Relaxed structures from a DFT study of one Al atom on free-standing graphene with a single C vacancy

They can include metastable forms and reference structures, such as a clean host or a free molecule. Learned potentials proposed many of the starting structures, and made any amorphous part.

A slab (AlC71), relaxed in r2SCAN+rVV10:
72
Lattice="14.7285 0 0 -7.3642 12.7552 0 0 0 14" pbc="T T F"
C -1.232 7.794 6.04
C -0.005 8.503 6.031
C -0.004 9.92 6.046
C 7.36 0.001 6.129
C -2.461 5.671 6.135
C -0.004 5.671 6.14
C 2.454 5.672 6.144
C -1.232 6.378 6.087
C 1.224 6.377 6.094
C 3.68 6.376 6.149
C 11.04 6.376 6.135
C -3.685 7.79 6.14
C 1.224 7.794 6.054
C -2.46 8.501 6.087
C 2.451 8.502 6.113
C -2.457 9.919 6.137
C -1.23 10.63 6.084
C 1.222 10.628 6.103
C -1.227 12.046 6.128
C 1.22 12.046 6.147
C 7.361 1.417 6.169
C 6.131 2.126 6.205
C 8.592 2.124 6.215
C 6.134 3.542 6.209
C 8.589 3.541 6.213
C 4.904 4.248 6.217
C 9.818 4.248 6.218
C 7.36 4.251 6.2
C 4.907 5.668 6.189
C 7.361 5.668 6.225
C 9.815 5.667 6.181
C 6.135 6.38 6.237
C 8.586 6.378 6.228
C 3.677 7.79 6.166
C 2.448 9.918 6.169
C 4.919 -0.001 6.253
C 9.802 -0.001 6.282
C 4.907 1.415 6.292
C 9.815 1.415 6.315
C 3.679 3.544 6.301
C 11.044 3.542 6.309
C -0.004 4.267 6.324
C 2.459 4.263 6.264
C 12.263 4.261 6.264
C 6.132 7.793 6.338
C 8.589 7.793 6.324
C 4.898 8.489 6.303
C 9.822 8.49 6.276
C -3.674 10.621 6.324
C 3.671 2.121 6.433
C -1.243 3.572 6.424
C 1.236 3.573 6.419
C -4.894 9.893 6.431
C 3.663 10.62 6.364
C -3.653 12.042 6.415
C 11.05 2.12 6.454
C 7.36 8.511 6.473
C 4.884 9.892 6.466
C 3.644 12.04 6.456
C 2.47 1.427 6.729
C 12.252 1.427 6.758
C -1.243 2.208 6.809
C 1.238 2.206 6.794
C 7.362 9.898 6.767
C -6.078 10.576 6.808
C 6.069 10.576 6.837
C -4.836 12.728 6.788
C 4.827 12.725 6.833
C 0 1.66 7.173
C -5.928 11.927 7.17
C 5.923 11.924 7.205
Al 0.005 0.005 7.969

A slab (C71), relaxed in r2SCAN+rVV10:
71
Lattice="14.7285 0 0 -7.3642 12.7552 0 0 0 14" pbc="T T F"
C 2.395 0.023 7.011
C 4.888 0.005 7.01
C 2.47 1.442 7.004
C 4.914 1.42 7.007
C 7.372 1.413 7.016
C 9.835 1.407 7.024
C 12.301 1.401 7.023
C 0.062 1.484 7.015
C -1.188 2.103 7.018
C 3.688 2.133 7
C 6.143 2.123 7.009
C 8.606 2.117 7.022
C 11.074 2.109 7.025
C 1.25 2.158 7.003
C -1.208 3.54 7.011
C 6.145 3.541 7.003
C 8.604 3.536 7.019
C 11.063 3.534 7.023
C 1.24 3.574 6.993
C 3.689 3.554 6.989
C -2.442 4.247 7.015
C 7.373 4.246 7.009
C 9.833 4.243 7.021
C 0.006 4.263 6.997
C 2.465 4.269 6.983
C 4.916 4.252 6.991
C -2.453 5.669 7.009
C -0.002 5.68 6.989
C 2.456 5.679 6.976
C 4.911 5.667 6.983
C 7.37 5.663 7.003
C 9.825 5.664 7.016
C -3.684 6.382 7.012
C -1.231 6.385 6.998
C 1.224 6.385 6.978
C 3.682 6.377 6.975
C 6.139 6.371 6.991
C 8.597 6.373 7.009
C -3.694 7.805 7.009
C -1.238 7.803 6.996
C 1.218 7.8 6.98
C 3.673 7.788 6.976
C 6.131 7.783 6.99
C 8.592 7.789 7.007
C -2.467 8.514 7.005
C -0.011 8.509 6.989
C 2.446 8.502 6.979
C 4.9 8.485 6.984
C 7.361 8.494 7
C 9.803 8.518 7.01
C -4.938 9.946 7.011
C -2.473 9.931 7.007
C -0.013 9.925 6.997
C 2.443 9.916 6.99
C 4.889 9.894 6.994
C 7.35 9.894 7.005
C -3.71 10.645 7.011
C -1.244 10.634 7.005
C 1.218 10.628 6.999
C 3.675 10.618 6.998
C 6.12 10.593 7.005
C 8.542 10.669 7.011
C 1.228 12.044 7.01
C 3.694 12.031 7.012
C 6.11 11.958 7.016
C -6.181 12.072 7.014
C -3.719 12.058 7.011
C -1.242 12.051 7.01
C 2.465 12.746 7.016
C 4.949 12.731 7.019
C -0.005 12.754 7.013
